Relaxed structures from a DFT study of the gas-phase reaction Mo(CO)5 + Si(OH)(OSiH3)3 → MoH(OSi(OSiH3)3)(CO)5; second reactant: a molecular model of a lone silanol, surface modeled: silica

They can include metastable forms and fragments. Learned potentials proposed many of the starting structures.

A free molecule (5 C, 10 H, 1 Mo, 9 O and 4 Si atoms, singlet), relaxed in ωB97X-D3(BJ):
29
pbc="F F F"
Mo 1.092 -1.27 1.151
C -0.921 -1.862 1.726
O -1.979 -2.15 1.985
C 0.743 0.568 2.045
O 0.601 1.556 2.585
C 3.004 -0.942 1.452
O 4.123 -0.769 1.712
C 1.441 -3.038 0.094
O 1.645 -3.989 -0.487
C 1.506 -2.191 2.909
O 1.748 -2.715 3.894
H 2.476 -0.608 0.232
O 0.012 -0.754 -0.546
Si -0.849 0.567 -0.772
O -1.935 0.772 0.437
Si -2.859 2.047 0.912
H -4.04 1.508 1.632
H -2.085 2.919 1.832
H -3.304 2.838 -0.262
O -1.643 0.479 -2.192
Si -1.675 -0.726 -3.309
H -2.601 -0.31 -4.392
H -2.166 -1.993 -2.707
H -0.322 -0.953 -3.881
O 0.071 1.924 -0.771
Si 1.62 2.205 -1.223
H 2.517 2.08 -0.041
H 2.056 1.224 -2.251
H 1.724 3.582 -1.762

The reactants' complex (5 C, 10 H, 1 Mo, 9 O and 4 Si atoms, singlet), relaxed in ωB97X-D3(BJ):
29
pbc="F F F"
Mo -0.047 0.344 -2.299
C 0.734 -1.408 -1.597
O 1.209 -2.405 -1.296
C -0.762 2.05 -3.198
O -1.13 2.969 -3.769
C 1.756 1.271 -1.963
O 2.775 1.77 -1.824
C 0.591 -0.218 -4.065
O 0.966 -0.546 -5.104
C -1.833 -0.597 -2.682
O -2.804 -1.134 -2.956
O -0.817 1.054 -0.214
H -1.134 1.958 -0.138
Si -0.243 0.339 1.166
O 1.363 0.39 1.194
Si 2.701 -0.566 1.348
H 2.294 -1.925 1.775
H 3.405 -0.62 0.048
H 3.576 0.051 2.374
O -0.748 -1.187 1.172
Si -2.073 -2.053 0.698
H -3.151 -1.117 0.294
H -1.701 -2.924 -0.439
H -2.518 -2.874 1.848
O -0.857 1.208 2.384
Si -0.47 1.482 3.965
H -1.667 1.209 4.794
H 0.642 0.581 4.365
H -0.056 2.896 4.12
